Relaxed structures from a DFT study of interstitial C near the interface of SiO2 on 4H-SiC(1-100)

They can include metastable forms and reference structures, such as a clean host or a free molecule. Learned potentials proposed many of the starting structures, and made any amorphous part.

A periodic cell (C81H4O69Si112), relaxed in HSE06:
266
Lattice="12.3112 0 0 0 10.0772 0 -0.1149 0.7693 25.09" pbc="T T T"
Si 7.624 5.195 0.209
Si 4.526 5.31 0.189
C 7.768 7.1 0.208
C 1.489 7.213 0.245
C 4.608 7.223 0.162
H 3.034 10.065 0.188
Si 1.478 5.324 0.331
Si 10.746 5.174 0.378
C 10.745 7.066 0.386
Si 3.025 2.819 1.144
C 6.071 4.61 1.07
Si 3.056 7.796 1.136
Si 6.166 7.803 1.062
Si 6.094 2.724 1.155
Si 9.183 2.729 1.248
Si 12.293 2.679 1.175
C 9.15 4.573 1.153
C 12.299 4.566 1.192
C 3.033 4.712 1.2
Si 9.213 7.79 1.212
Si 12.281 7.792 1.196
C 3.042 9.664 1.211
C 6.166 9.688 1.177
C 9.19 9.686 1.201
C 12.234 9.67 1.212
Si 4.59 0.238 2.035
C 1.526 2.121 2.047
C 4.549 2.137 2.021
Si 1.498 0.229 2.056
Si 7.662 0.225 2.106
Si 10.721 0.22 2.112
C 7.629 2.12 2.084
C 10.741 2.114 2.089
Si 9.173 5.249 2.931
Si 6.103 5.255 2.886
C 3.047 7.177 2.927
C 6.143 7.154 2.862
Si 12.275 5.238 2.958
Si 3.038 5.29 2.96
C 9.201 7.145 2.962
C 12.28 7.138 2.955
Si 1.506 2.746 3.826
Si 4.564 2.75 3.809
Si 7.644 2.746 3.841
Si 10.735 2.743 3.847
C 1.5 4.636 3.845
C 4.579 4.641 3.816
C 7.636 4.634 3.812
C 10.72 4.63 3.827
Si 1.506 7.787 3.832
Si 4.597 7.792 3.79
Si 7.656 7.775 3.821
Si 10.74 7.771 3.846
C 1.493 9.675 3.834
C 4.589 9.681 3.816
C 7.661 9.663 3.86
C 10.729 9.66 3.867
Si 3.04 0.227 4.706
Si 6.116 0.229 4.717
Si 9.195 0.223 4.744
Si 12.272 0.226 4.732
C 3.037 2.122 4.708
C 6.104 2.123 4.702
C 9.191 2.12 4.728
C 12.275 2.123 4.721
Si 1.485 5.271 5.611
Si 4.574 5.273 5.588
Si 7.646 5.27 5.591
Si 10.723 5.268 5.603
C 1.496 7.165 5.613
C 4.584 7.169 5.579
C 7.652 7.162 5.597
C 10.73 7.159 5.618
Si 3.027 2.752 6.476
Si 6.11 2.751 6.468
Si 9.195 2.75 6.499
Si 12.264 2.752 6.491
C 3.025 4.642 6.477
C 6.11 4.639 6.471
C 9.189 4.64 6.485
C 12.252 4.641 6.503
Si 3.042 7.791 6.485
Si 6.118 7.792 6.48
Si 9.189 7.789 6.497
Si 12.263 7.787 6.506
C 3.035 9.679 6.485
C 6.119 9.679 6.489
C 9.198 9.677 6.513
C 12.266 9.675 6.505
C 4.574 2.128 7.337
Si 1.492 0.233 7.379
Si 4.577 0.235 7.358
Si 7.657 0.234 7.382
Si 10.736 0.234 7.403
C 1.484 2.127 7.365
C 7.647 2.129 7.363
C 10.736 2.133 7.401
Si 3.009 5.277 8.246
Si 6.102 5.28 8.234
Si 9.192 5.278 8.26
Si 12.238 5.274 8.285
C 3.037 7.172 8.271
C 6.121 7.171 8.253
C 9.184 7.17 8.273
C 12.248 7.167 8.288
Si 1.47 2.749 9.134
Si 4.57 2.763 9.088
Si 7.647 2.762 9.128
C 4.549 4.654 9.096
C 7.65 4.652 9.11
Si 4.596 7.801 9.145
C 4.585 9.68 9.124
Si 10.737 2.759 9.187
C 1.464 4.64 9.152
C 10.703 4.652 9.211
Si 1.486 7.793 9.153
Si 7.649 7.799 9.162
Si 10.705 7.795 9.184
C 1.486 9.681 9.156
C 7.663 9.683 9.156
C 10.737 9.684 9.182
C 3.034 2.107 9.93
C 6.096 2.128 9.976
C 9.178 2.123 10.012
Si 3.045 10.287 10.006
Si 6.118 10.333 10.002
C -0.031 2.141 10.11
Si -0.039 10.313 10.085
Si 9.2 10.322 10.056
Si 1.446 5.285 10.929
Si 4.527 5.312 10.852
Si 7.641 5.295 10.86
C 1.479 7.176 10.927
C 4.633 7.203 10.933
Si 10.69 5.294 11.019
C 7.644 7.197 10.959
C 10.668 7.195 10.984
Si 3.009 2.758 11.636
C 6.059 4.595 11.592
Si 6.052 2.722 11.739
C 3.003 4.649 11.75
Si 9.189 2.715 11.775
C 9.112 4.585 11.829
Si 3.068 7.759 11.771
Si 12.238 7.795 11.806
C 3.066 9.63 11.774
C 6.141 9.811 11.786
Si -0.035 2.785 11.926
C 12.226 4.683 11.923
Si 6.156 7.923 11.858
Si 9.145 7.887 11.878
C -0.039 9.656 11.875
C 9.197 9.774 11.862
C 4.48 2.175 12.634
Si 7.654 0.414 12.739
C 1.582 2.058 12.67
C 10.711 2.122 12.707
C 7.608 2.298 12.749
Si 1.556 10.225 12.68
Si 4.564 10.356 12.655
Si 10.764 10.33 12.799
C 6.185 4.865 13.006
O 3.165 7.007 13.223
O 8.926 4.729 13.287
O 12.142 7.128 13.3
Si 2.974 5.396 13.474
O 8.959 7.587 13.501
O 6.398 7.764 13.492
Si 0.024 5.538 13.612
O 5.457 5.61 13.625
H 10.652 2.522 13.726
Si 7.569 3.908 13.812
O 2.043 2.438 13.995
O 1.507 5.308 14.145
H 4.6 9.883 14.053
Si 3.658 2.77 14.202
O 1.762 9.598 14.165
O 7.715 9.85 14.243
Si 7.703 8.217 14.359
O 10.882 9.861 14.369
O 3.73 4.361 14.491
O 11.384 5.081 14.835
O 7.151 4.179 15.343
O 4.24 2.071 15.514
Si 1.837 8.863 15.607
O 2.841 7.575 15.756
O 7.707 7.852 15.933
O 0.291 8.468 15.931
Si 11.261 9.389 15.881
O 5.179 6.145 16.341
Si 11.355 4.63 16.386
O 11.057 3.037 16.456
Si 6.23 4.881 16.528
O 10.016 8.667 16.578
O 2.407 9.977 16.643
O 11.591 0.565 16.827
Si 4.102 7.288 16.775
Si 4.226 2.697 17.01
O 4.718 8.804 17.035
O 10.114 5.364 17.104
O 5.512 3.62 17.234
O 2.987 3.711 17.203
O 0.475 4.858 17.152
Si 8.579 8.353 17.246
Si 11.714 1.987 17.5
O 7.364 5.352 17.528
Si 3.682 9.942 17.643
O 0.941 2.366 17.79
O 4.256 1.355 17.916
Si 1.547 3.863 17.888
O 7.834 9.633 17.967
Si 8.844 5.532 18.093
O 3.421 6.865 18.195
O 8.806 7.158 18.352
O 11.02 2.112 18.947
O 3.206 9.383 19.082
O 8.965 4.363 19.229
O 1.795 4.327 19.411
Si 3.388 7.829 19.503
Si 8.04 10.192 19.512
O 9.609 9.776 19.647
O 7.911 1.775 19.806
O 4.846 7.682 20.17
O 11.727 8.137 20.341
Si 8.586 3.231 20.361
O 2.107 7.463 20.398
Si 11.289 2.129 20.547
O 7.016 9.295 20.458
Si 10.703 9.347 20.75
Si 1.193 4.324 20.907
O 0.201 3.057 21.033
O 11.567 10.689 21.049
O 9.919 2.744 21.142
O 0.366 5.713 21.107
Si 0.64 7.312 21.057
Si 6.122 8.05 21.078
O 6.966 6.676 21.283
O 7.807 4.167 21.477
O 2.425 4.145 21.977
O 9.712 8.946 21.952
Si 7.819 5.637 22.198
O 9.257 6.413 22.396
O 0.682 7.923 22.541
O 5.488 8.371 22.525
Si 9.392 7.887 23.091
O 2.943 9.017 23.137
Si 2.737 4.53 23.516
Si 1.412 8.82 23.646
Si 4.482 8.961 23.618
O 7.316 5.476 23.743
O 0.752 10.322 23.701
O 4.085 5.443 23.774
O 4.981 10.52 23.75
O 7.648 0.931 23.886
O 10.489 0.895 23.917
O 1.455 5.445 23.928
O 8.019 8.254 23.924
H 10.684 5.522 24.061
O 10.666 8.129 24.069
Si 11.978 1.062 24.585
Si 6.173 1.15 24.575
Si 9.069 1.24 24.627
O 2.855 3.29 24.593
O -0.097 2.679 24.789
O 5.956 2.756 24.769
O 9.08 2.859 24.839

A periodic cell (C81H4O69Si112, charge -1, net moment 1 μB), relaxed in HSE06:
266
Lattice="12.3112 0 0 0 10.0772 0 -0.1149 0.7693 25.09" pbc="T T T"
Si 7.626 5.162 0.202
Si 4.53 5.272 0.19
C 7.77 7.066 0.211
C 4.609 7.184 0.171
H 3.034 10.015 0.188
Si 1.479 5.281 0.324
C 1.489 7.171 0.252
Si 10.745 5.133 0.369
C 10.746 7.025 0.391
Si 3.026 2.773 1.129
C 9.149 4.529 1.139
C 6.075 4.567 1.06
Si 3.056 7.75 1.146
Si 6.168 7.762 1.069
Si 12.292 2.635 1.17
Si 6.096 2.681 1.152
Si 9.182 2.684 1.241
C 12.298 4.521 1.177
C 3.034 4.667 1.19
Si 9.214 7.746 1.218
Si 12.281 7.747 1.204
C 3.041 9.617 1.211
C 6.167 9.644 1.176
C 9.19 9.641 1.199
C 12.232 9.625 1.212
Si 4.59 0.19 2.036
C 1.527 2.073 2.032
C 4.548 2.089 2.008
Si 1.497 0.181 2.056
Si 7.662 0.178 2.108
Si 10.719 0.174 2.114
C 7.63 2.073 2.077
C 10.74 2.068 2.08
Si 6.105 5.204 2.882
Si 9.173 5.198 2.925
Si 12.273 5.186 2.949
C 3.047 7.124 2.927
C 6.145 7.103 2.86
Si 3.038 5.237 2.954
C 9.201 7.094 2.959
C 12.279 7.087 2.953
Si 1.505 2.691 3.817
Si 4.564 2.694 3.802
Si 7.644 2.692 3.838
Si 10.733 2.689 3.842
C 1.498 4.58 3.828
C 4.579 4.585 3.802
C 7.637 4.579 3.801
C 10.719 4.577 3.813
Si 1.504 7.733 3.834
Si 4.598 7.737 3.793
Si 7.656 7.721 3.825
Si 10.739 7.718 3.849
C 1.492 9.621 3.828
C 4.589 9.626 3.811
C 7.661 9.609 3.856
C 10.727 9.607 3.863
Si 3.04 0.168 4.706
Si 6.116 0.17 4.72
Si 9.193 0.167 4.748
Si 12.271 0.17 4.731
C 3.034 2.062 4.691
C 6.104 2.063 4.689
C 9.192 2.064 4.719
C 12.273 2.067 4.707
Si 1.481 5.211 5.598
Si 4.574 5.21 5.581
Si 7.646 5.209 5.586
Si 10.72 5.21 5.594
C 1.493 7.105 5.605
C 4.585 7.107 5.572
C 7.654 7.101 5.592
C 10.728 7.101 5.612
C 3.018 4.576 6.449
Si 3.026 2.685 6.464
Si 6.11 2.685 6.461
Si 9.192 2.69 6.497
Si 12.259 2.692 6.483
C 6.109 4.573 6.452
C 9.191 4.579 6.47
C 12.249 4.581 6.482
Si 3.042 7.726 6.483
Si 6.12 7.725 6.485
Si 9.189 7.727 6.503
Si 12.261 7.727 6.506
C 3.034 9.613 6.478
C 6.119 9.611 6.483
C 9.196 9.616 6.51
C 12.264 9.615 6.497
C 4.571 2.048 7.308
C 1.48 2.062 7.347
C 7.647 2.061 7.349
C 10.734 2.072 7.393
Si 1.492 10.245 7.376
Si 4.579 10.235 7.364
Si 7.651 10.245 7.389
Si 10.734 10.25 7.403
Si 3.002 5.205 8.22
Si 6.106 5.204 8.226
C 6.127 7.096 8.246
Si 9.189 5.213 8.254
Si 12.233 5.211 8.268
C 3.037 7.1 8.254
C 9.184 7.106 8.271
C 12.245 7.103 8.282
C 4.535 4.554 9.036
Si 1.466 2.681 9.12
Si 4.573 2.668 9.062
Si 7.637 2.683 9.127
C 1.455 4.571 9.123
C 7.655 4.569 9.082
Si 1.49 7.725 9.144
C 1.483 9.612 9.147
C 4.584 9.595 9.125
Si 10.729 2.698 9.187
C 10.708 4.591 9.192
Si 4.606 7.713 9.154
Si 7.645 7.737 9.182
Si 10.701 7.733 9.191
C 7.66 9.618 9.154
C 10.738 9.623 9.176
C 3.029 2.024 9.896
C 6.085 2.038 9.956
C 9.175 2.062 10.015
Si 3.048 10.205 10.004
C -0.034 2.082 10.102
Si 6.114 10.21 10.061
Si -0.04 10.254 10.083
Si 9.194 10.256 10.056
Si 4.502 5.201 10.781
Si 7.628 5.232 10.845
Si 1.432 5.218 10.898
C 1.482 7.109 10.915
C 4.611 7.066 10.897
C 7.672 7.114 10.939
Si 10.685 5.242 10.998
C 10.677 7.14 10.999
Si 3.016 2.677 11.596
C 6.022 4.544 11.569
Si 6.033 2.691 11.704
C 2.977 4.562 11.692
Si 3.092 7.68 11.739
Si 9.182 2.674 11.788
C 9.116 4.542 11.803
Si 12.254 7.747 11.799
C 3.06 9.551 11.776
C 6.134 9.603 11.817
C 9.2 9.696 11.845
Si -0.034 2.735 11.923
C 12.223 4.633 11.92
Si 9.121 7.819 11.887
C -0.032 9.612 11.877
Si 6.157 7.386 12.099
C 4.491 2.076 12.572
C 7.571 2.178 12.638
Si 4.599 10.244 12.642
C 1.599 2.036 12.651
C 10.714 2.069 12.707
C 6.344 5.466 12.675
Si 1.566 10.207 12.671
Si 7.611 10.353 12.689
Si 10.747 10.277 12.785
O 9.016 4.837 13.237
O 3.251 6.919 13.2
O 12.22 7.089 13.302
Si 2.986 5.324 13.392
O 8.894 7.578 13.525
Si 0.068 5.496 13.607
H 10.645 2.468 13.727
Si 7.472 4.595 13.817
O 6.312 7.765 13.758
O 2.122 2.512 13.928
O 7.324 2.938 13.863
Si 3.768 2.783 14.094
O 1.561 5.226 14.146
H 4.553 9.856 14.066
O 1.736 9.701 14.203
O 4.006 4.41 14.273
O 7.748 9.863 14.251
Si 7.688 8.243 14.441
O 10.858 9.803 14.361
O 11.418 5.111 14.849
O 7.216 5.051 15.332
O 4.221 2.143 15.484
Si 1.822 9.001 15.645
O 2.866 7.754 15.738
Si 11.274 9.447 15.884
O 7.777 7.923 16.031
O 0.302 8.527 15.973
Si 11.309 4.719 16.404
O 5.163 6.422 16.423
O 11.018 3.133 16.519
Si 6.235 5.209 16.599
O 11.656 0.684 16.722
O 10.074 8.779 16.701
O 2.346 10.113 16.715
Si 4.079 7.547 16.805
Si 4.223 2.895 16.911
O 5.526 3.818 17.018
O 2.978 3.92 17.087
O 10.026 5.449 17.061
O 4.692 9.055 17.076
O 0.416 4.979 17.2
Si 8.632 8.432 17.326
Si 11.754 2.063 17.476
O 0.978 2.487 17.726
Si 3.646 10.178 17.685
Si 1.558 3.992 17.836
O 7.27 5.449 17.794
O 4.198 1.61 17.912
O 7.848 9.696 18.036
Si 8.828 5.612 18.147
O 3.359 7.122 18.205
O 8.86 7.234 18.432
O 11.1 2.086 18.948
O 9.052 4.408 19.24
O 3.238 9.62 19.156
O 1.867 4.383 19.373
Si 3.39 8.048 19.533
Si 8.062 10.256 19.566
O 9.633 9.855 19.701
O 7.933 1.838 19.833
O 4.856 7.827 20.166
Si 8.635 3.282 20.362
O 2.126 7.644 20.434
O 11.741 8.191 20.352
Si 11.341 2.16 20.545
O 7.051 9.36 20.529
Si 10.727 9.398 20.787
Si 1.253 4.367 20.863
O 0.252 3.107 20.993
O 0.441 5.766 21.049
O 11.603 0.656 21.098
O 9.973 2.787 21.132
Si 0.663 7.372 21.055
Si 6.14 8.103 21.096
O 6.963 6.708 21.264
O 7.828 4.203 21.462
O 2.466 4.163 21.949
O 9.736 8.97 21.979
Si 7.819 5.669 22.183
O 9.261 6.433 22.375
O 0.662 7.905 22.567
O 5.504 8.351 22.556
Si 9.405 7.891 23.096
O 2.944 8.977 23.145
Si 2.751 4.511 23.503
Si 4.48 8.929 23.639
O 7.318 5.48 23.723
Si 1.414 8.79 23.666
O 0.765 10.295 23.711
O 4.098 5.42 23.768
O 4.968 10.494 23.76
O 7.646 0.89 23.884
O 10.488 0.855 23.92
O 1.461 5.416 23.913
O 8.029 8.236 23.932
H 10.677 5.496 24.046
O 10.676 8.106 24.079
Si 11.976 1.023 24.589
Si 6.173 1.111 24.579
Si 9.066 1.195 24.628
O 2.86 3.26 24.57
O -0.1 2.639 24.781
O 5.962 2.718 24.762
O 9.077 2.815 24.831

A periodic cell (C81H4O69Si112, charge -1, net moment 1 μB), relaxed in HSE06:
266
Lattice="12.3112 0 0 0 10.0772 0 -0.1149 0.7693 25.09" pbc="T T T"
Si 7.626 5.194 0.206
Si 4.526 5.31 0.192
C 7.768 7.1 0.206
C 1.489 7.215 0.246
C 4.609 7.224 0.162
H 3.034 10.066 0.188
Si 1.478 5.325 0.334
Si 10.747 5.175 0.379
C 10.745 7.067 0.386
Si 3.025 2.819 1.15
C 6.073 4.611 1.066
Si 3.056 7.797 1.139
Si 6.167 7.803 1.064
Si 6.094 2.725 1.157
Si 9.183 2.729 1.248
Si 12.293 2.68 1.177
C 9.15 4.574 1.15
C 12.299 4.567 1.191
C 3.033 4.713 1.201
Si 9.213 7.79 1.212
Si 12.28 7.793 1.199
C 3.041 9.666 1.21
C 6.166 9.688 1.176
C 9.19 9.687 1.2
C 12.233 9.671 1.212
Si 4.59 0.239 2.038
C 1.525 2.122 2.047
C 4.549 2.137 2.02
Si 1.497 0.23 2.059
Si 7.662 0.225 2.108
Si 10.72 0.221 2.115
C 7.63 2.121 2.083
C 10.741 2.115 2.089
Si 6.105 5.256 2.888
Si 9.174 5.25 2.932
C 3.047 7.179 2.926
C 6.144 7.155 2.86
Si 12.274 5.239 2.96
Si 3.038 5.291 2.963
C 9.201 7.146 2.959
C 12.278 7.14 2.954
Si 1.504 2.747 3.83
Si 7.645 2.747 3.844
Si 4.565 2.751 3.812
C 1.498 4.637 3.843
C 4.579 4.642 3.811
C 7.638 4.635 3.809
C 10.72 4.632 3.826
Si 1.504 7.789 3.835
Si 4.597 7.793 3.793
Si 7.656 7.776 3.824
Si 10.738 7.772 3.85
C 1.491 9.676 3.832
C 4.589 9.682 3.814
Si 10.734 2.744 3.851
C 7.661 9.664 3.859
C 10.727 9.661 3.867
Si 3.039 0.228 4.709
Si 6.117 0.23 4.721
Si 9.194 0.225 4.75
Si 12.27 0.228 4.736
C 3.035 2.123 4.704
C 6.104 2.124 4.7
C 9.191 2.122 4.728
C 12.273 2.125 4.721
Si 1.482 5.272 5.614
Si 4.575 5.273 5.589
Si 7.649 5.271 5.593
Si 10.723 5.27 5.608
C 1.493 7.167 5.609
C 4.585 7.17 5.575
C 7.654 7.163 5.595
C 10.728 7.16 5.616
Si 3.026 2.753 6.477
Si 6.111 2.753 6.471
Si 9.194 2.753 6.507
Si 12.261 2.755 6.499
C 3.023 4.643 6.466
C 6.113 4.641 6.46
C 9.193 4.642 6.485
C 12.25 4.644 6.505
Si 3.041 7.793 6.485
Si 6.119 7.793 6.483
Si 9.19 7.79 6.504
Si 12.26 7.789 6.51
C 3.033 9.681 6.48
C 6.119 9.68 6.485
C 9.197 9.679 6.514
C 12.262 9.678 6.504
C 4.573 2.128 7.329
Si 1.49 0.236 7.381
Si 4.577 0.237 7.359
Si 7.655 0.236 7.389
Si 10.733 0.238 7.412
C 1.483 2.13 7.363
C 7.646 2.13 7.364
C 10.734 2.137 7.406
Si 3.009 5.277 8.24
Si 6.106 5.281 8.23
C 6.123 7.173 8.247
Si 9.194 5.278 8.271
Si 12.239 5.276 8.3
C 3.035 7.173 8.258
C 9.186 7.171 8.276
C 12.244 7.169 8.284
Si 1.471 2.755 9.139
Si 4.571 2.764 9.088
Si 7.64 2.765 9.139
C 4.552 4.652 9.063
C 7.652 4.654 9.099
Si 1.484 7.793 9.148
Si 4.594 7.802 9.142
C 1.481 9.683 9.148
C 4.582 9.681 9.116
Si 10.732 2.766 9.203
C 1.469 4.643 9.15
C 10.705 4.658 9.228
Si 7.648 7.8 9.169
Si 10.706 7.797 9.195
C 7.662 9.684 9.157
C 10.732 9.687 9.186
C 3.033 2.111 9.925
C 6.09 2.12 9.974
C 9.172 2.134 10.025
Si 3.041 10.295 9.999
Si 6.113 10.33 10.008
C -0.032 2.144 10.111
Si -0.041 10.316 10.089
Si 9.193 10.333 10.066
Si 4.532 5.302 10.823
Si 1.474 5.282 10.944
Si 7.618 5.301 10.861
C 1.478 7.176 10.905
C 4.627 7.201 10.911
C 7.645 7.203 10.959
C 10.673 7.202 10.997
Si 10.692 5.3 11.057
Si 3.012 2.769 11.64
C 6.05 4.592 11.552
Si 6.019 2.747 11.748
C 3.034 4.646 11.734
Si 9.159 2.734 11.803
C 9.09 4.603 11.839
Si 3.06 7.768 11.755
Si 12.254 7.79 11.812
C 3.054 9.634 11.75
C 6.134 9.793 11.79
Si -0.034 2.795 11.934
C 12.254 4.688 11.933
Si 6.147 7.896 11.866
Si 9.144 7.897 11.881
C -0.044 9.656 11.874
C 9.185 9.789 11.869
C 4.461 2.148 12.635
Si 4.551 10.342 12.639
Si 7.628 0.44 12.747
C 1.575 2.055 12.664
C 10.702 2.135 12.709
Si 1.554 10.23 12.666
C 7.57 2.331 12.755
Si 10.757 10.343 12.794
C 6.008 4.889 12.985
O 3.114 7.092 13.215
O 8.829 4.764 13.278
O 12.211 7.123 13.305
O 5.048 5.701 13.378
Si 3.269 5.426 13.478
O 8.987 7.608 13.507
O 6.422 7.715 13.496
Si 0.19 5.54 13.62
H 10.651 2.533 13.73
Si 7.403 4.031 13.78
O 2.027 2.393 14.001
H 4.577 9.849 14.03
O 1.687 5.323 14.083
Si 3.646 2.709 14.222
O 1.761 9.62 14.163
O 7.695 9.846 14.243
Si 7.711 8.212 14.349
O 10.882 9.875 14.369
O 3.748 4.255 14.591
O 11.521 5.085 14.838
O 7.141 4.289 15.351
O 4.202 1.966 15.538
Si 1.841 8.869 15.59
O 2.845 7.583 15.763
O 7.717 7.843 15.928
O 0.296 8.47 15.924
Si 11.269 9.393 15.871
O 5.174 6.154 16.349
O 11.086 3.034 16.447
Si 11.384 4.629 16.372
Si 6.213 4.887 16.555
O 10.027 8.669 16.578
O 2.397 9.97 16.654
O 11.596 0.559 16.835
Si 4.094 7.294 16.78
Si 4.218 2.667 16.998
O 10.098 5.338 17.053
O 4.713 8.804 17.062
O 5.506 3.594 17.214
O 2.991 3.69 17.229
O 0.472 4.854 17.204
Si 8.591 8.341 17.232
Si 11.723 1.984 17.498
O 7.331 5.332 17.599
Si 3.67 9.944 17.653
O 0.944 2.356 17.822
Si 1.556 3.852 17.908
O 4.248 1.349 17.95
O 7.841 9.617 17.966
Si 8.846 5.513 18.069
O 3.414 6.858 18.201
O 8.826 7.141 18.332
O 11.014 2.108 18.944
O 3.186 9.377 19.093
O 9.004 4.351 19.217
O 1.811 4.321 19.431
Si 3.383 7.825 19.504
Si 8.046 10.185 19.503
O 9.614 9.77 19.647
O 7.92 1.771 19.797
O 4.843 7.684 20.172
Si 8.6 3.228 20.347
O 11.73 8.128 20.345
O 2.111 7.448 20.412
Si 11.292 2.123 20.541
O 7.02 9.294 20.457
Si 10.708 9.342 20.747
Si 1.195 4.317 20.915
O 0.2 3.051 21.036
O 11.575 10.683 21.043
O 9.922 2.732 21.145
O 0.365 5.705 21.122
Si 0.642 7.303 21.064
Si 6.122 8.052 21.075
O 6.965 6.678 21.283
O 7.818 4.172 21.459
O 2.424 4.134 21.989
O 9.717 8.948 21.951
Si 7.824 5.637 22.19
O 9.261 6.416 22.39
O 0.681 7.922 22.545
O 5.489 8.374 22.524
Si 9.394 7.888 23.088
O 2.943 9.019 23.137
Si 2.737 4.529 23.523
Si 1.412 8.82 23.65
Si 4.483 8.961 23.619
O 7.324 5.473 23.737
O 0.752 10.322 23.701
O 4.982 10.521 23.749
O 4.086 5.443 23.776
O 7.649 0.932 23.886
O 10.489 0.896 23.917
O 1.456 5.447 23.93
O 8.02 8.253 23.921
H 10.685 5.526 24.06
O 10.665 8.13 24.068
Si 11.978 1.063 24.587
Si 6.174 1.15 24.577
Si 9.069 1.24 24.628
O 2.856 3.289 24.598
O -0.097 2.68 24.788
O 5.956 2.756 24.768
O 9.081 2.86 24.837
